Relaxed surfaces of HfTi2O6 (I41/amd)

Miller indices refer to the conventional cell with roughly a = 3.9 Å, c = 29.7 Å. A slab's termination, or an adsorbate's site, needn't be the most stable one. Unless it was free, the lattice is the bulk crystal's, which may come from another functional.

A (103) slab (6 Hf, 36 O and 12 Ti atoms), relaxed in r2SCAN:
54
Lattice="3.8522 0 0 -1.9261 15.9637 0 0 0 24.6454" pbc="T T F"
O 0 0.272 7.579
O 1.926 5.211 7.553
O 0 10.645 7.638
O 0 7.651 8.126
O 1.926 2.247 8.381
Hf 1.926 7.013 8.37
O 1.926 12.711 8.378
Ti 0 12.25 8.523
Ti 0 1.758 8.567
O 0 14.253 8.787
O 0 3.756 9.019
Ti 1.926 4.078 8.975
Ti 0 9.486 9.043
Hf 1.926 14.811 9.006
O 1.926 9.066 9.06
O 0 0.755 10.047
O 1.926 5.948 9.972
O 0 11.269 10.016
O 1.926 3.615 11.106
O 0 9.014 11.1
O 1.926 14.462 11.068
Ti 0 0.24 12.049
Hf 1.926 5.521 11.99
Ti 0 10.75 11.99
O 1.926 0.623 12.056
O 1.926 11.124 12.05
O 0 6.05 12.163
O 0 12.667 12.482
O 0 2.13 12.59
Ti 1.926 2.513 12.596
O 1.926 7.593 12.595
Ti 0 7.966 12.656
Hf 1.926 13.196 12.656
O 0 9.703 13.545
O 1.926 15.102 13.54
O 1.926 4.255 13.577
O 1.926 1.998 14.598
O 0 7.448 14.63
O 1.926 12.769 14.673
Hf 1.926 3.906 15.639
Ti 0 9.231 15.602
O 1.926 9.651 15.586
O 0 14.961 15.626
Ti 1.926 14.639 15.67
O 0 4.464 15.859
Ti 1.926 0.995 16.079
Ti 0 6.467 16.122
O 0 0.506 16.264
O 1.926 6.006 16.268
Hf 1.926 11.704 16.275
O 0 11.065 16.52
O 0 8.072 17.008
O 1.926 2.482 17.066
O 1.926 13.505 17.092

A (001) slab (2 Hf, 12 O and 4 Ti atoms), relaxed in r2SCAN with the first 6 atoms held:
18
Lattice="3.8522 0 0 0 3.8522 0 0 0 28.2932" pbc="T T F"
O 1.926 1.926 12.591
Ti 0 1.926 12.952
O 0 0 13.353
O 0 1.926 14.941
Hf 0 0 15.515
O 1.926 0 16.09
O 3.849 0 7.465
Hf 1.924 0 8.113
O 1.923 1.926 8.673
O 1.926 0 10.215
Ti 1.927 1.926 10.632
O 0 1.926 11.001
O 0.015 0 17.679
Ti 1.818 0 18.093
O 2.011 1.926 18.433
O 1.784 0 20.026
Ti 2.035 1.926 20.337
O 3.678 1.926 20.862

A (101) slab (6 Hf, 36 O and 12 Ti atoms), relaxed in r2SCAN:
54
Lattice="3.8522 0 0 -1.9261 15.0054 0 0 0 26.0611" pbc="T T F"
O 0 7.935 7.387
O 1.926 5.395 7.461
Hf 1.926 7.359 7.755
O 1.926 9.499 8.065
Ti 0 9.88 8.348
O 0 11.666 8.386
O 0 0.615 8.753
O 1.926 2.748 9.007
Ti 1.926 4.675 9.125
Ti 0 2.314 9.309
O 0 4.367 9.253
O 1.926 6.768 9.595
O 0 9.898 10.124
Ti 0 12.021 10.222
O 1.926 12.411 10.33
O 0 13.986 10.404
Hf 1.926 14.603 10.489
O 0 1.731 10.995
O 1.926 4.802 11.29
Hf 1.926 6.876 11.649
O 0 7.43 11.748
O 1.926 9.011 11.966
Ti 0 9.374 12.055
O 0 11.339 12.13
O 1.926 14.844 12.553
Ti 0 1.777 13.05
O 1.926 2.154 12.965
Ti 1.926 4.118 13.011
O 0 3.742 13.096
O 1.926 6.058 13.508
O 0 9.563 13.932
Ti 0 11.527 14.006
O 1.926 11.89 14.095
O 0 13.471 14.313
Hf 1.926 14.025 14.412
O 0 1.093 14.771
O 1.926 4.165 15.066
Hf 1.926 6.299 15.572
O 0 6.915 15.657
O 1.926 8.49 15.731
Ti 0 8.88 15.839
O 0 11.003 15.937
O 1.926 14.133 16.466
O 1.926 1.529 16.808
Ti 1.926 3.581 16.752
Ti 0 1.221 16.936
O 0 3.148 17.054
O 1.926 5.281 17.308
O 0 9.235 17.675
Ti 0 11.021 17.713
O 1.926 11.402 17.996
Hf 1.926 13.542 18.307
O 0 0.501 18.6
O 0 12.966 18.674

A (116) slab (10 Hf, 60 O and 20 Ti atoms), relaxed in r2SCAN:
90
Lattice="5.4478 0 0 0 16.9773 0 0 0 26.6324" pbc="T T F"
O 3.988 5.534 7.54
O 2.822 14.023 7.54
O 4.07 0.133 7.634
O 2.74 8.621 7.634
O 2.867 2.786 7.705
O 3.943 11.275 7.705
Hf 3.959 7.274 8.5
Hf 2.851 15.762 8.5
Ti 3.053 4.343 8.599
Ti 3.756 12.831 8.599
Ti 3.905 1.581 8.702
Ti 2.905 10.069 8.702
O 4.255 3.514 9.63
O 2.791 6.256 9.606
O 2.555 12.003 9.63
O 4.019 14.745 9.606
O 2.73 0.699 9.701
O 4.08 9.187 9.701
O 0.087 7.173 9.818
O 1.275 15.661 9.818
O 0.067 1.389 9.903
O 1.463 4.118 9.876
O 1.294 9.878 9.903
O 5.347 12.607 9.876
Ti 0.23 3.087 10.847
Ti 1.132 11.575 10.847
Hf 1.331 6.004 10.935
Hf 0.031 14.493 10.935
Ti 1.26 0.325 11.002
Ti 0.102 8.813 11.002
O 1.422 2.054 11.912
O 0.015 4.781 11.854
O 5.388 10.542 11.912
O 1.346 13.27 11.854
O 1.336 7.832 11.963
O 0.026 16.321 11.963
O 4.16 2.661 12.293
O 4.085 8.436 12.324
O 2.65 11.15 12.293
O 2.725 16.925 12.324
O 2.712 5.739 12.418
O 4.098 14.228 12.418
Ti 2.891 1.694 13.208
Ti 3.919 10.182 13.208
Hf 4.086 4.555 13.316
Hf 2.724 13.044 13.316
Ti 2.891 7.417 13.424
Ti 3.919 15.906 13.424
O 2.712 3.372 14.215
O 4.098 11.86 14.215
O 4.085 0.675 14.309
O 4.16 6.45 14.34
O 2.725 9.163 14.309
O 2.65 14.938 14.34
O 1.336 1.279 14.669
O 1.422 7.057 14.72
O 0.026 9.768 14.669
O 5.388 15.546 14.72
O 0.015 4.329 14.779
O 1.346 12.818 14.779
Ti 0.102 0.297 15.631
Ti 1.26 8.786 15.631
Hf 1.331 3.106 15.697
Hf 0.031 11.595 15.697
Ti 0.23 6.024 15.785
Ti 1.132 14.513 15.785
O 0.067 7.721 16.73
O 1.294 16.21 16.73
O 0.087 1.938 16.815
O 1.463 4.993 16.756
O 1.275 10.427 16.815
O 5.347 13.481 16.756
O 2.73 8.412 16.931
O 4.08 16.901 16.931
O 2.791 2.855 17.026
O 4.255 5.597 17.003
O 4.019 11.343 17.026
O 2.555 14.085 17.003
Ti 3.905 7.53 17.931
Ti 2.905 16.019 17.931
Ti 3.053 4.768 18.034
Ti 3.756 13.257 18.034
Hf 3.959 1.837 18.133
Hf 2.851 10.326 18.133
O 2.867 6.325 18.927
O 3.943 14.813 18.927
O 2.74 0.49 18.998
O 4.07 8.978 18.998
O 3.988 3.577 19.092
O 2.822 12.065 19.092

A (100) slab (12 Hf, 72 O and 24 Ti atoms), relaxed in r2SCAN:
108
Lattice="3.8522 0 0 0 29.7626 0 0 0 24.6304" pbc="T T F"
O 0 7.823 7.091
O 1.926 29.38 7.091
O 0 17.786 7.348
O 1.926 19.417 7.348
O 1.926 15.631 7.365
O 0 21.572 7.365
Hf 0 0.126 7.542
Hf 1.926 7.315 7.542
O 1.926 9.474 7.542
O 0 11.672 7.536
O 1.926 25.531 7.536
O 0 27.729 7.542
O 0 2.116 7.587
O 1.926 5.325 7.587
Ti 1.926 17.409 7.654
Ti 0 19.794 7.654
Ti 0 9.904 7.764
Ti 1.926 27.299 7.764
O 0 14.264 9.239
Hf 1.926 14.893 9.218
Hf 0 22.31 9.218
O 1.926 22.939 9.239
Ti 0 2.567 9.34
Ti 1.926 4.874 9.34
Ti 0 12.3 9.304
O 1.926 12.694 9.347
O 0 24.509 9.347
Ti 1.926 24.903 9.304
O 1.926 17.09 9.433
O 0 20.114 9.433
O 0 0.427 9.451
O 1.926 2.926 9.451
O 0 4.515 9.451
O 1.926 7.014 9.451
O 0 10.186 9.518
O 1.926 27.018 9.518
O 1.926 15.434 11.227
O 0 21.77 11.227
O 0 11.91 11.293
O 1.926 25.293 11.293
O 0 2.098 11.382
O 1.926 5.342 11.382
Ti 1.926 17.43 11.424
O 0 17.809 11.375
O 1.926 19.394 11.375
Ti 0 19.773 11.424
Hf 0 -0.002 11.463
Hf 1.926 7.442 11.463
O 0 7.998 11.472
O 1.926 9.597 11.47
Ti 0 9.963 11.505
Ti 1.926 27.241 11.505
O 0 27.606 11.47
O 1.926 29.206 11.472
Ti 0 12.359 13.126
Ti 1.926 24.844 13.126
Ti 0 2.549 13.207
Ti 1.926 4.892 13.207
O 1.926 12.725 13.16
O 0 14.324 13.158
Hf 1.926 14.88 13.168
O 1.926 16.98 13.248
O 0 20.224 13.248
Hf 0 22.324 13.168
O 1.926 22.879 13.158
O 0 24.479 13.16
O 1.926 2.928 13.255
O 0 4.513 13.255
O 0 10.412 13.338
O 1.926 26.792 13.338
O 0 0.552 13.404
O 1.926 6.888 13.404
O 0 12.136 15.113
O 1.926 25.067 15.113
O 0 2.208 15.198
O 1.926 5.232 15.198
O 1.926 15.308 15.18
O 0 17.807 15.18
O 1.926 19.396 15.18
O 0 21.895 15.18
O 1.926 9.628 15.284
Ti 0 10.022 15.327
Ti 1.926 17.448 15.29
Ti 0 19.755 15.29
Ti 1.926 27.181 15.327
O 0 27.575 15.284
Hf 0 0.012 15.413
Hf 1.926 7.429 15.413
O 0 8.057 15.391
O 1.926 29.146 15.391
Ti 0 12.418 16.866
Ti 1.926 24.785 16.866
Ti 0 2.528 16.977
Ti 1.926 4.913 16.977
O 1.926 16.997 17.043
O 0 20.206 17.043
O 0 10.65 17.094
O 1.926 12.848 17.088
Hf 1.926 15.007 17.089
Hf 0 22.196 17.089
O 0 24.355 17.088
O 1.926 26.553 17.094
O 0 0.75 17.265
O 1.926 2.904 17.283
O 0 4.536 17.283
O 1.926 6.691 17.265
O 0 14.499 17.54
O 1.926 22.704 17.54
